Relaxed structures from a DFT study of an adlayer of EtCp on Mo(110)

They can include metastable forms and reference structures, such as a clean host or a free molecule. Learned potentials proposed many of the starting structures, and made any amorphous part.

A slab (C7H9Mo64), relaxed in rev-vdW-DF2 with the first 32 atoms held:
80
Lattice="10.9074 0 0 -3.6358 10.2836 0 0 0 27.5" pbc="T T F"
Mo 0 0 6
Mo 2.727 0 6
Mo 5.454 0 6
Mo 8.181 0 6
Mo -0.909 2.571 6
Mo 1.818 2.571 6
Mo 4.545 2.571 6
Mo 7.272 2.571 6
Mo -1.818 5.142 6
Mo 0.909 5.142 6
Mo 3.636 5.142 6
Mo 6.363 5.142 6
Mo -2.727 7.713 6
Mo 0 7.713 6
Mo 2.727 7.713 6
Mo 5.454 7.713 6
Mo 0.909 1.285 8.226
Mo 3.636 1.285 8.226
Mo 6.363 1.285 8.226
Mo 9.089 1.285 8.226
Mo 0 3.856 8.226
Mo 2.727 3.856 8.226
Mo 5.454 3.856 8.226
Mo 8.181 3.856 8.226
Mo -0.909 6.427 8.226
Mo 1.818 6.427 8.226
Mo 4.545 6.427 8.226
Mo 7.272 6.427 8.226
Mo -1.818 8.998 8.226
Mo 0.909 8.998 8.226
Mo 3.636 8.998 8.226
Mo 6.363 8.998 8.226
Mo 8.199 0.025 10.431
Mo 4.543 2.574 10.444
Mo -2.723 7.711 10.445
Mo 2.737 7.727 10.449
Mo 5.457 0.01 10.456
Mo -0.906 2.571 10.465
Mo 1.825 2.562 10.468
Mo 7.266 2.579 10.47
Mo 0.901 5.132 10.452
Mo 9.079 5.145 10.47
Mo 3.62 5.154 10.479
Mo 6.341 5.155 10.472
Mo 0.014 7.699 10.484
Mo 5.462 7.719 10.453
Mo -3.627 10.278 10.467
Mo -0.892 10.271 10.472
Mo 0.896 1.285 12.614
Mo 3.648 1.267 12.608
Mo 6.334 1.317 12.584
Mo 9.087 1.281 12.586
Mo -0.009 3.824 12.582
Mo 2.733 3.793 12.577
Mo 5.441 3.847 12.599
Mo 8.184 3.841 12.604
Mo -0.971 6.411 12.594
Mo 7.241 6.434 12.602
Mo -1.82 8.989 12.596
Mo 3.638 8.99 12.586
Mo 6.398 8.98 12.583
Mo 1.784 6.389 12.721
Mo 4.526 6.453 12.716
Mo 0.939 9.004 12.705
C 3.77 7.859 14.627
C 2.563 8.752 14.63
C 3.254 6.466 14.72
C 1.386 7.854 14.729
C 1.812 6.481 14.95
H -0.881 5.551 15.015
H 0.43 8.2 15.138
H 3.849 5.66 15.166
H 4.634 8.154 15.23
H 2.592 9.668 15.227
H 1.366 4.477 15.572
C 1.126 5.51 15.883
C -0.382 5.685 16
H -0.659 6.676 16.387
H -0.816 4.926 16.666
H 1.575 5.642 16.887

A slab (C7H9Mo64), relaxed in rev-vdW-DF2 with the first 32 atoms held:
80
Lattice="10.9074 0 0 -3.6358 10.2836 0 0 0 27.5" pbc="T T F"
Mo 0 0 6
Mo 2.727 0 6
Mo 5.454 0 6
Mo 8.181 0 6
Mo -0.909 2.571 6
Mo 1.818 2.571 6
Mo 4.545 2.571 6
Mo 7.272 2.571 6
Mo -1.818 5.142 6
Mo 0.909 5.142 6
Mo 3.636 5.142 6
Mo 6.363 5.142 6
Mo -2.727 7.713 6
Mo 0 7.713 6
Mo 2.727 7.713 6
Mo 5.454 7.713 6
Mo 0.909 1.285 8.226
Mo 3.636 1.285 8.226
Mo 6.363 1.285 8.226
Mo 9.089 1.285 8.226
Mo 0 3.856 8.226
Mo 2.727 3.856 8.226
Mo 5.454 3.856 8.226
Mo 8.181 3.856 8.226
Mo -0.909 6.427 8.226
Mo 1.818 6.427 8.226
Mo 4.545 6.427 8.226
Mo 7.272 6.427 8.226
Mo -1.818 8.998 8.226
Mo 0.909 8.998 8.226
Mo 3.636 8.998 8.226
Mo 6.363 8.998 8.226
Mo 8.198 0.025 10.432
Mo 4.544 2.573 10.443
Mo 0.901 5.13 10.449
Mo -2.725 7.712 10.443
Mo 5.458 0.009 10.456
Mo -0.907 2.574 10.467
Mo 1.824 2.562 10.469
Mo 7.265 2.577 10.468
Mo 9.079 5.145 10.469
Mo 3.622 5.152 10.477
Mo 6.344 5.154 10.473
Mo 0.014 7.703 10.477
Mo 2.737 7.726 10.451
Mo 5.46 7.72 10.456
Mo -3.628 10.279 10.468
Mo -0.891 10.27 10.473
Mo 0.894 1.288 12.611
Mo 3.651 1.266 12.607
Mo 6.336 1.315 12.583
Mo 9.086 1.281 12.59
Mo -0.016 3.834 12.591
Mo 2.735 3.793 12.574
Mo 5.444 3.85 12.598
Mo 8.188 3.843 12.611
Mo -0.971 6.414 12.574
Mo 7.248 6.435 12.607
Mo -1.821 8.987 12.598
Mo 3.63 8.99 12.595
Mo 6.399 8.982 12.583
Mo 1.788 6.385 12.706
Mo 4.535 6.455 12.709
Mo 0.938 8.999 12.708
C 3.749 7.857 14.633
C 2.521 8.725 14.632
C 3.263 6.456 14.726
C 1.363 7.799 14.726
C 1.824 6.435 14.931
H 3.878 5.653 15.15
H 0.401 8.11 15.15
H 4.605 8.17 15.237
H 2.531 9.636 15.237
H 0.034 5.429 15.548
H 1.475 4.413 15.55
C 1.111 5.426 15.795
C 1.31 5.713 17.29
H 2.377 5.682 17.558
H 0.923 6.707 17.556
H 0.783 4.966 17.901

A slab (C7H9Mo64), relaxed in rev-vdW-DF2 with the first 32 atoms held:
80
Lattice="10.9074 0 0 -3.6358 10.2836 0 0 0 27.5" pbc="T T F"
Mo 0 0 6
Mo 2.727 0 6
Mo 5.454 0 6
Mo 8.181 0 6
Mo -0.909 2.571 6
Mo 1.818 2.571 6
Mo 4.545 2.571 6
Mo 7.272 2.571 6
Mo -1.818 5.142 6
Mo 0.909 5.142 6
Mo 3.636 5.142 6
Mo 6.363 5.142 6
Mo -2.727 7.713 6
Mo 0 7.713 6
Mo 2.727 7.713 6
Mo 5.454 7.713 6
Mo 0.909 1.285 8.226
Mo 3.636 1.285 8.226
Mo 6.363 1.285 8.226
Mo 9.089 1.285 8.226
Mo 0 3.856 8.226
Mo 2.727 3.856 8.226
Mo 5.454 3.856 8.226
Mo 8.181 3.856 8.226
Mo -0.909 6.427 8.226
Mo 1.818 6.427 8.226
Mo 4.545 6.427 8.226
Mo 7.272 6.427 8.226
Mo -1.818 8.998 8.226
Mo 0.909 8.998 8.226
Mo 3.636 8.998 8.226
Mo 6.363 8.998 8.226
Mo 2.747 0.015 10.441
Mo -0.906 2.566 10.447
Mo 9.073 5.129 10.442
Mo 1.813 2.575 10.452
Mo 4.549 2.574 10.47
Mo 7.273 2.562 10.474
Mo 3.632 5.146 10.459
Mo 6.345 5.129 10.453
Mo 0.889 5.152 10.473
Mo -0.003 7.724 10.477
Mo 2.726 7.713 10.462
Mo 5.457 7.708 10.465
Mo 8.181 7.683 10.458
Mo -3.626 10.27 10.468
Mo 1.83 10.278 10.472
Mo 4.55 10.276 10.466
Mo 0.881 1.327 12.588
Mo 3.636 1.304 12.583
Mo 6.36 1.27 12.608
Mo 9.098 1.26 12.608
Mo 0.003 3.837 12.611
Mo 8.201 3.815 12.572
Mo 2.734 3.866 12.596
Mo 5.466 3.876 12.599
Mo 1.853 6.404 12.604
Mo 4.558 6.431 12.602
Mo 7.301 6.457 12.639
Mo 0.937 8.954 12.636
Mo 3.651 8.989 12.612
Mo 6.363 8.996 12.634
Mo -0.913 6.364 12.747
Mo -1.787 9.073 12.654
C 7.892 8.116 14.515
C 8.47 6.705 14.629
C -0.678 8.281 14.658
C -0.981 6.845 14.844
C -1.907 9.072 14.796
H 2.994 1.381 14.962
H 6.927 8.341 15.008
H 0.285 8.684 15.022
H 7.944 5.929 15.197
H 0.673 0.523 15.485
H -0.434 6.227 15.558
C -2.07 10.216 15.771
C 2.775 0.849 15.915
H 3.682 0.305 16.217
H 2.583 1.635 16.66
H -2.297 9.782 16.767

A slab (C7H9Mo64), relaxed in rev-vdW-DF2 with the first 32 atoms held:
80
Lattice="10.9074 0 0 -3.6358 10.2836 0 0 0 27.5" pbc="T T F"
Mo 0 0 6
Mo 2.727 0 6
Mo 5.454 0 6
Mo 8.181 0 6
Mo -0.909 2.571 6
Mo 1.818 2.571 6
Mo 4.545 2.571 6
Mo 7.272 2.571 6
Mo -1.818 5.142 6
Mo 0.909 5.142 6
Mo 3.636 5.142 6
Mo 6.363 5.142 6
Mo -2.727 7.713 6
Mo 0 7.713 6
Mo 2.727 7.713 6
Mo 5.454 7.713 6
Mo 0.909 1.285 8.226
Mo 3.636 1.285 8.226
Mo 6.363 1.285 8.226
Mo 9.089 1.285 8.226
Mo 0 3.856 8.226
Mo 2.727 3.856 8.226
Mo 5.454 3.856 8.226
Mo 8.181 3.856 8.226
Mo -0.909 6.427 8.226
Mo 1.818 6.427 8.226
Mo 4.545 6.427 8.226
Mo 7.272 6.427 8.226
Mo -1.818 8.998 8.226
Mo 0.909 8.998 8.226
Mo 3.636 8.998 8.226
Mo 6.363 8.998 8.226
Mo 8.199 0.025 10.43
Mo 4.543 2.573 10.444
Mo -2.723 7.711 10.445
Mo 2.738 7.727 10.449
Mo 5.457 0.01 10.456
Mo -0.906 2.571 10.465
Mo 1.825 2.562 10.467
Mo 7.266 2.579 10.47
Mo 0.901 5.132 10.451
Mo 9.079 5.145 10.47
Mo 3.62 5.154 10.479
Mo 6.342 5.155 10.472
Mo 0.014 7.698 10.484
Mo 5.462 7.72 10.452
Mo -3.627 10.278 10.467
Mo -0.892 10.271 10.472
Mo 0.897 1.285 12.614
Mo 3.648 1.267 12.607
Mo 6.334 1.316 12.584
Mo 9.087 1.281 12.586
Mo -0.009 3.824 12.581
Mo 2.734 3.794 12.577
Mo 5.441 3.847 12.599
Mo 8.184 3.84 12.604
Mo -0.971 6.411 12.594
Mo 7.241 6.434 12.602
Mo -1.82 8.989 12.596
Mo 3.638 8.99 12.586
Mo 6.398 8.98 12.583
Mo 1.785 6.389 12.719
Mo 4.527 6.453 12.715
Mo 0.939 9.003 12.706
C 3.77 7.864 14.627
C 2.56 8.752 14.629
C 3.26 6.468 14.719
C 1.387 7.849 14.729
C 1.818 6.478 14.948
H -0.866 5.507 15.003
H 0.43 8.19 15.14
H 3.858 5.665 15.165
H 4.633 8.163 15.228
H 2.586 9.668 15.226
H 1.39 4.471 15.572
C 1.138 5.502 15.88
C -0.372 5.662 15.989
H -0.663 6.655 16.36
H -0.801 4.909 16.665
H 1.582 5.64 16.886

A slab (C7H9Mo64), relaxed in rev-vdW-DF2 with the first 32 atoms held:
80
Lattice="10.9074 0 0 -3.6358 10.2836 0 0 0 27.5" pbc="T T F"
Mo 0 0 6
Mo 2.727 0 6
Mo 5.454 0 6
Mo 8.181 0 6
Mo -0.909 2.571 6
Mo 1.818 2.571 6
Mo 4.545 2.571 6
Mo 7.272 2.571 6
Mo -1.818 5.142 6
Mo 0.909 5.142 6
Mo 3.636 5.142 6
Mo 6.363 5.142 6
Mo -2.727 7.713 6
Mo 0 7.713 6
Mo 2.727 7.713 6
Mo 5.454 7.713 6
Mo 0.909 1.285 8.226
Mo 3.636 1.285 8.226
Mo 6.363 1.285 8.226
Mo 9.089 1.285 8.226
Mo 0 3.856 8.226
Mo 2.727 3.856 8.226
Mo 5.454 3.856 8.226
Mo 8.181 3.856 8.226
Mo -0.909 6.427 8.226
Mo 1.818 6.427 8.226
Mo 4.545 6.427 8.226
Mo 7.272 6.427 8.226
Mo -1.818 8.998 8.226
Mo 0.909 8.998 8.226
Mo 3.636 8.998 8.226
Mo 6.363 8.998 8.226
Mo -0.893 2.587 10.438
Mo 6.367 5.136 10.449
Mo 5.437 7.699 10.442
Mo -0.002 0.01 10.478
Mo 2.726 0.001 10.462
Mo 1.829 2.565 10.471
Mo 4.549 2.564 10.464
Mo 7.28 2.558 10.467
Mo 0.912 5.145 10.47
Mo 3.637 5.133 10.473
Mo 9.084 5.146 10.455
Mo -0.004 7.717 10.46
Mo 2.71 7.701 10.45
Mo 8.161 7.723 10.475
Mo 1.821 10.279 10.465
Mo 4.545 10.252 10.458
Mo 0.931 1.255 12.635
Mo 3.649 1.277 12.611
Mo 6.354 1.281 12.628
Mo 9.119 1.356 12.639
Mo 2.723 3.843 12.61
Mo 5.463 3.833 12.604
Mo 0.008 3.889 12.568
Mo 8.163 3.897 12.604
Mo -0.898 6.433 12.605
Mo 1.829 6.448 12.6
Mo 4.564 6.387 12.573
Mo 7.275 6.412 12.608
Mo -1.788 8.98 12.606
Mo 0.919 9.001 12.601
Mo 3.668 9.029 12.638
Mo 6.36 8.934 12.749
C 7.865 0.406 14.518
C 4.836 9.294 14.632
C 10.194 0.629 14.696
C 8.948 1.384 14.788
C 6.289 9.469 14.847
H 6.887 0.61 14.992
H 0.229 1.065 15.07
H 4.326 8.508 15.202
H 7.918 3.214 15.256
H 9.671 3.252 15.526
H 6.85 8.849 15.55
C 8.774 2.617 15.637
C 8.543 2.288 17.119
H 7.627 1.693 17.253
H 9.386 1.71 17.526
H 8.44 3.209 17.71

A slab (C14H18Mo64), relaxed in rev-vdW-DF2 with the first 32 atoms held:
96
Lattice="10.9074 0 0 -3.6358 10.2836 0 0 0 27.5" pbc="T T F"
Mo 0 0 6
Mo 2.727 0 6
Mo 5.454 0 6
Mo 8.181 0 6
Mo -0.909 2.571 6
Mo 1.818 2.571 6
Mo 4.545 2.571 6
Mo 7.272 2.571 6
Mo -1.818 5.142 6
Mo 0.909 5.142 6
Mo 3.636 5.142 6
Mo 6.363 5.142 6
Mo -2.727 7.713 6
Mo 0 7.713 6
Mo 2.727 7.713 6
Mo 5.454 7.713 6
Mo 0.909 1.285 8.226
Mo 3.636 1.285 8.226
Mo 6.363 1.285 8.226
Mo 9.089 1.285 8.226
Mo 0 3.856 8.226
Mo 2.727 3.856 8.226
Mo 5.454 3.856 8.226
Mo 8.181 3.856 8.226
Mo -0.909 6.427 8.226
Mo 1.818 6.427 8.226
Mo 4.545 6.427 8.226
Mo 7.272 6.427 8.226
Mo -1.818 8.998 8.226
Mo 0.909 8.998 8.226
Mo 3.636 8.998 8.226
Mo 6.363 8.998 8.226
Mo 2.725 0.003 10.432
Mo -0.906 2.572 10.447
Mo 6.372 5.141 10.421
Mo 0.007 7.726 10.449
Mo 2.732 7.713 10.432
Mo 5.442 0.006 10.481
Mo 8.166 0.011 10.474
Mo 1.826 2.558 10.469
Mo 4.559 2.583 10.462
Mo 7.283 2.574 10.468
Mo 0.91 5.145 10.482
Mo 3.641 5.146 10.454
Mo 9.08 5.14 10.476
Mo -2.7 7.721 10.462
Mo 5.465 7.713 10.472
Mo 7.271 10.28 10.472
Mo 0.857 1.264 12.579
Mo 9.083 1.286 12.602
Mo 0.047 3.824 12.589
Mo 5.43 3.826 12.605
Mo 8.251 3.854 12.616
Mo 1.85 6.401 12.604
Mo 4.49 6.456 12.591
Mo -1.859 8.936 12.633
Mo 0.952 8.935 12.553
Mo 3.659 8.996 12.579
Mo 6.375 9.013 12.641
Mo 3.592 1.202 12.683
Mo 6.351 1.351 12.733
Mo 2.768 3.844 12.717
Mo 7.202 6.382 12.669
Mo -0.86 6.443 12.777
C 7.792 7.928 14.518
C 4.309 3.539 14.629
C 8.416 5.647 14.585
C -1.591 7.83 14.641
C 3.152 2.611 14.715
C 5.544 2.662 14.653
C 5.079 1.258 14.811
C 7.249 6.553 14.782
C 3.635 1.263 14.916
C -1.244 6.407 14.864
H 8.348 4.612 14.974
H 2.186 2.917 15.131
H 4.359 6.751 15.093
H 7.275 8.742 15.056
H 6.918 0.17 15.216
H -1.025 8.576 15.211
H 6.389 2.993 15.266
H 4.304 4.433 15.257
H 3.065 0.482 15.42
H 1.808 9.507 15.413
C 5.877 0.226 15.588
H -0.524 6.086 15.619
H 5.142 8.134 15.877
H 6.14 5.206 16.002
C 6.327 6.292 15.951
C 5.003 7.044 15.95
H 6.88 6.544 16.88
H 4.428 6.832 16.866
C 5.896 0.542 17.092
H 6.369 1.517 17.285
H 4.874 0.577 17.499
H 2.826 10.059 17.64

A slab (C14H18Mo64), relaxed in rev-vdW-DF2 with the first 32 atoms held:
96
Lattice="10.9074 0 0 -3.6358 10.2836 0 0 0 27.5" pbc="T T F"
Mo 0 0 6
Mo 2.727 0 6
Mo 5.454 0 6
Mo 8.181 0 6
Mo -0.909 2.571 6
Mo 1.818 2.571 6
Mo 4.545 2.571 6
Mo 7.272 2.571 6
Mo -1.818 5.142 6
Mo 0.909 5.142 6
Mo 3.636 5.142 6
Mo 6.363 5.142 6
Mo -2.727 7.713 6
Mo 0 7.713 6
Mo 2.727 7.713 6
Mo 5.454 7.713 6
Mo 0.909 1.285 8.226
Mo 3.636 1.285 8.226
Mo 6.363 1.285 8.226
Mo 9.089 1.285 8.226
Mo 0 3.856 8.226
Mo 2.727 3.856 8.226
Mo 5.454 3.856 8.226
Mo 8.181 3.856 8.226
Mo -0.909 6.427 8.226
Mo 1.818 6.427 8.226
Mo 4.545 6.427 8.226
Mo 7.272 6.427 8.226
Mo -1.818 8.998 8.226
Mo 0.909 8.998 8.226
Mo 3.636 8.998 8.226
Mo 6.363 8.998 8.226
Mo 8.205 0.015 10.431
Mo 0.9 5.137 10.444
Mo 2.734 7.732 10.447
Mo 5.444 7.706 10.432
Mo 8.167 7.698 10.43
Mo 5.457 0.013 10.453
Mo -0.896 2.558 10.477
Mo 1.846 2.575 10.452
Mo 4.551 2.565 10.457
Mo 7.273 2.571 10.473
Mo 6.343 5.143 10.489
Mo 9.082 5.139 10.456
Mo 3.619 5.154 10.488
Mo -0.007 7.715 10.495
Mo -3.623 10.259 10.461
Mo -0.901 10.28 10.49
Mo 3.665 1.251 12.649
Mo 6.371 1.307 12.579
Mo 9.077 1.293 12.625
Mo 2.732 3.835 12.557
Mo 5.45 3.847 12.606
Mo 8.205 3.822 12.625
Mo -0.02 3.866 12.587
Mo -0.962 6.392 12.592
Mo 7.266 6.389 12.579
Mo 3.648 8.981 12.577
Mo 6.421 9.019 12.589
Mo 0.926 1.348 12.678
Mo 1.785 6.398 12.733
Mo 4.535 6.457 12.717
Mo 0.954 8.976 12.694
Mo -1.816 8.942 12.758
C 10.529 0.361 14.512
C 3.801 7.849 14.626
C 2.606 8.764 14.628
C 7.477 9.238 14.604
H 4.103 1.077 14.69
C 3.26 6.463 14.732
C 1.418 7.883 14.728
C 1.944 0.549 14.926
C 0.714 1.289 14.869
C -1.982 9.395 14.89
H 9.535 0.578 14.952
C 1.817 6.503 14.959
H 0.463 8.239 15.126
H 3.847 5.655 15.184
H -0.949 6.017 15.235
H 4.659 8.132 15.243
H 6.952 8.453 15.165
H 2.654 9.677 15.231
H 0.546 2.247 15.36
H 2.85 3.203 15.376
C 3.247 1.072 15.456
H 1.129 4.531 15.461
H -1.488 8.727 15.603
C 1.089 5.549 15.883
C 3.203 2.45 16.1
H 3.649 0.326 16.168
C -0.361 5.92 16.17
H 4.208 2.756 16.424
H -0.438 6.867 16.725
H -0.853 5.138 16.767
H 1.645 5.507 16.842
H 2.53 2.463 16.971

A slab (C14H18Mo64), relaxed in rev-vdW-DF2 with the first 32 atoms held:
96
Lattice="10.9074 0 0 -3.6358 10.2836 0 0 0 27.5" pbc="T T F"
Mo 0 0 6
Mo 2.727 0 6
Mo 5.454 0 6
Mo 8.181 0 6
Mo -0.909 2.571 6
Mo 1.818 2.571 6
Mo 4.545 2.571 6
Mo 7.272 2.571 6
Mo -1.818 5.142 6
Mo 0.909 5.142 6
Mo 3.636 5.142 6
Mo 6.363 5.142 6
Mo -2.727 7.713 6
Mo 0 7.713 6
Mo 2.727 7.713 6
Mo 5.454 7.713 6
Mo 0.909 1.285 8.226
Mo 3.636 1.285 8.226
Mo 6.363 1.285 8.226
Mo 9.089 1.285 8.226
Mo 0 3.856 8.226
Mo 2.727 3.856 8.226
Mo 5.454 3.856 8.226
Mo 8.181 3.856 8.226
Mo -0.909 6.427 8.226
Mo 1.818 6.427 8.226
Mo 4.545 6.427 8.226
Mo 7.272 6.427 8.226
Mo -1.818 8.998 8.226
Mo 0.909 8.998 8.226
Mo 3.636 8.998 8.226
Mo 6.363 8.998 8.226
Mo 0.003 0.013 10.443
Mo 7.279 2.588 10.429
Mo 3.63 5.117 10.435
Mo 6.363 5.152 10.441
Mo -0.908 10.257 10.445
Mo 8.175 0.004 10.493
Mo -0.908 2.577 10.455
Mo 1.827 2.567 10.475
Mo 4.577 2.573 10.461
Mo 0.909 5.144 10.469
Mo 9.081 5.155 10.484
Mo 0.009 7.706 10.453
Mo 2.72 7.702 10.459
Mo 5.436 7.698 10.457
Mo 8.169 7.722 10.483
Mo 1.829 10.272 10.494
Mo 0.884 1.311 12.595
Mo 9.108 1.343 12.583
Mo 5.438 3.787 12.608
Mo 0.035 3.853 12.624
Mo 2.72 3.873 12.613
Mo 8.208 3.865 12.577
Mo -0.889 6.438 12.605
Mo 1.798 6.437 12.591
Mo 4.558 6.438 12.607
Mo -1.792 9 12.551
Mo 0.962 8.989 12.64
Mo 3.575 1.24 12.658
Mo 7.239 6.399 12.698
Mo 3.68 8.952 12.722
Mo 6.403 9.04 12.705
Mo 6.436 1.309 12.763
C 4.075 2.759 14.5
C 5.598 2.66 14.619
C 5.716 6.655 14.63
C 4.652 0.492 14.688
C 4.463 7.508 14.675
C 6.87 7.581 14.749
C 4.957 8.917 14.73
C 3.518 1.41 14.793
C 5.927 1.231 14.853
C 6.392 8.93 14.934
H 3.546 3.611 14.971
H 0.92 9.745 15.073
H 6.164 3.398 15.202
H 5.715 5.743 15.237
H 7.838 7.27 15.154
H 4.348 9.723 15.154
H 1.471 1.77 15.343
H 6.942 9.725 15.433
H 3.088 6.047 15.465
H 2.465 7.691 15.464
H 2.045 0.109 15.608
H 6.645 0.948 15.629
C 2.337 1.171 15.697
C 3.375 7.096 15.662
C 3.797 7.26 17.128
C 2.633 1.511 17.164
H 2.888 2.576 17.277
H 4.688 6.655 17.356
H 4.041 8.309 17.355
H 3.482 0.919 17.539
H 1.762 1.303 17.802
H 2.989 6.945 17.804

A slab (C14H18Mo64), relaxed in rev-vdW-DF2 with the first 32 atoms held:
96
Lattice="10.9074 0 0 -3.6358 10.2836 0 0 0 27.5" pbc="T T F"
Mo 0 0 6
Mo 2.727 0 6
Mo 5.454 0 6
Mo 8.181 0 6
Mo -0.909 2.571 6
Mo 1.818 2.571 6
Mo 4.545 2.571 6
Mo 7.272 2.571 6
Mo -1.818 5.142 6
Mo 0.909 5.142 6
Mo 3.636 5.142 6
Mo 6.363 5.142 6
Mo -2.727 7.713 6
Mo 0 7.713 6
Mo 2.727 7.713 6
Mo 5.454 7.713 6
Mo 0.909 1.285 8.226
Mo 3.636 1.285 8.226
Mo 6.363 1.285 8.226
Mo 9.089 1.285 8.226
Mo 0 3.856 8.226
Mo 2.727 3.856 8.226
Mo 5.454 3.856 8.226
Mo 8.181 3.856 8.226
Mo -0.909 6.427 8.226
Mo 1.818 6.427 8.226
Mo 4.545 6.427 8.226
Mo 7.272 6.427 8.226
Mo -1.818 8.998 8.226
Mo 0.909 8.998 8.226
Mo 3.636 8.998 8.226
Mo 6.363 8.998 8.226
Mo 2.739 0.024 10.421
Mo -0.909 2.599 10.426
Mo -2.72 7.735 10.441
Mo 1.815 10.248 10.438
Mo 10.891 0.029 10.459
Mo 1.817 2.577 10.455
Mo 4.559 2.567 10.474
Mo 7.304 2.571 10.464
Mo 3.638 5.142 10.477
Mo 6.365 5.13 10.461
Mo 0.897 5.154 10.487
Mo 9.071 5.178 10.479
Mo 0.013 7.713 10.46
Mo 2.744 7.699 10.454
Mo 5.471 7.695 10.483
Mo 4.555 10.272 10.492
Mo 0.914 8.962 12.546
Mo 6.287 1.212 12.644
Mo 0.895 1.314 12.577
Mo 3.59 1.282 12.586
Mo 2.751 3.843 12.623
Mo 5.43 3.829 12.625
Mo 8.157 3.76 12.62
Mo 0.027 3.851 12.573
Mo 1.818 6.427 12.618
Mo 4.503 6.407 12.601
Mo -1.813 8.993 12.575
Mo 3.664 8.968 12.634
Mo -0.938 6.442 12.717
Mo 6.428 8.972 12.706
Mo 9.152 1.291 12.756
Mo 7.247 6.374 12.771
C 6.712 2.634 14.495
C 8.235 2.558 14.616
C -1.661 7.955 14.638
C -2.884 8.824 14.626
C 7.297 0.381 14.678
C -2.144 6.551 14.733
C 6.857 7.902 14.707
C 8.573 1.124 14.834
C 6.163 1.293 14.792
H 6.154 3.491 14.915
C 7.312 6.528 14.966
H 3.567 9.628 15.052
H 8.786 3.288 15.225
H -1.529 5.771 15.2
H 5.911 8.218 15.166
H -0.8 8.27 15.233
H -2.872 9.746 15.216
H 4.09 1.639 15.259
H 1.023 10.265 15.548
H 9.31 0.83 15.588
C 4.947 1.044 15.644
H 5.611 5.585 15.885
H 7.141 4.713 16.093
C 6.691 5.718 16.077
C 5.182 1.396 17.12
H 5.423 2.464 17.235
H 6.02 0.813 17.532
C 6.904 6.372 17.451
H 6.431 7.364 17.496
H 4.286 1.183 17.723
H 7.976 6.5 17.662
H 6.47 5.753 18.25

A slab (C21H27Mo64), relaxed in rev-vdW-DF2 with the first 32 atoms held:
112
Lattice="10.9074 0 0 -3.6358 10.2836 0 0 0 27.5" pbc="T T F"
Mo 0 0 6
Mo 2.727 0 6
Mo 5.454 0 6
Mo 8.181 0 6
Mo -0.909 2.571 6
Mo 1.818 2.571 6
Mo 4.545 2.571 6
Mo 7.272 2.571 6
Mo -1.818 5.142 6
Mo 0.909 5.142 6
Mo 3.636 5.142 6
Mo 6.363 5.142 6
Mo -2.727 7.713 6
Mo 0 7.713 6
Mo 2.727 7.713 6
Mo 5.454 7.713 6
Mo 0.909 1.285 8.226
Mo 3.636 1.285 8.226
Mo 6.363 1.285 8.226
Mo 9.089 1.285 8.226
Mo 0 3.856 8.226
Mo 2.727 3.856 8.226
Mo 5.454 3.856 8.226
Mo 8.181 3.856 8.226
Mo -0.909 6.427 8.226
Mo 1.818 6.427 8.226
Mo 4.545 6.427 8.226
Mo 7.272 6.427 8.226
Mo -1.818 8.998 8.226
Mo 0.909 8.998 8.226
Mo 3.636 8.998 8.226
Mo 6.363 8.998 8.226
Mo 0.007 0.002 10.435
Mo 4.572 2.577 10.447
Mo 7.263 2.582 10.424
Mo 9.979 2.567 10.442
Mo 3.634 5.122 10.433
Mo 6.372 5.15 10.449
Mo 0.02 7.712 10.444
Mo -0.902 10.263 10.439
Mo 8.176 0.003 10.504
Mo 1.815 2.571 10.486
Mo 9.079 5.136 10.495
Mo 0.911 5.154 10.47
Mo -2.727 7.717 10.494
Mo 2.729 7.692 10.459
Mo 5.445 7.691 10.465
Mo 1.826 10.269 10.49
Mo 0.912 1.264 12.585
Mo 9.139 1.311 12.563
Mo 2.788 3.835 12.595
Mo 5.462 3.804 12.608
Mo 8.244 3.917 12.649
Mo 1.818 6.388 12.599
Mo 4.577 6.425 12.629
Mo -1.797 9.029 12.566
Mo 0.954 9 12.617
Mo 3.613 1.239 12.667
Mo 0.038 3.788 12.744
Mo -0.874 6.495 12.68
Mo 3.664 8.936 12.707
Mo 6.407 9.031 12.712
Mo 6.433 1.312 12.759
Mo 7.228 6.399 12.758
C 4.125 2.789 14.51
C 0.234 5.477 14.545
C 5.652 2.741 14.629
C 5.689 6.72 14.65
C 4.789 0.543 14.685
C 9.425 3.875 14.656
C 8.787 5.254 14.658
C 4.41 7.536 14.681
C 4.858 8.96 14.71
C 3.618 1.418 14.796
C -0.017 4.04 14.836
C -1.01 6.256 14.806
C 6.808 7.696 14.751
C 6.035 1.325 14.868
H 1.182 5.906 14.913
C 6.285 9.03 14.929
H 3.575 3.619 14.995
H 1.095 9.789 15.06
H 4.213 9.754 15.103
H 8.942 3.05 15.196
H 6.184 3.501 15.216
H 7.756 7.439 15.208
H 7.914 5.375 15.312
H 5.707 5.839 15.306
H 1.566 1.672 15.379
H 6.805 9.838 15.442
H 2.428 7.643 15.52
H 2.222 0.052 15.639
H 0.544 3.514 15.613
H 3.176 6.039 15.606
C 2.466 1.127 15.724
H 6.754 1.066 15.653
C 3.379 7.119 15.724
H 0.089 7.757 15.817
H -1.623 8.106 15.817
C -0.902 7.278 15.924
C 2.768 1.48 17.187
C 3.821 7.406 17.165
H 2.981 2.555 17.298
C -1.028 6.661 17.323
H 3.977 8.483 17.326
H 4.766 6.893 17.401
H 3.648 0.926 17.549
H -0.288 5.858 17.464
H -2.027 6.225 17.477
H 1.916 1.234 17.839
H 3.059 7.063 17.883
H -0.866 7.419 18.105
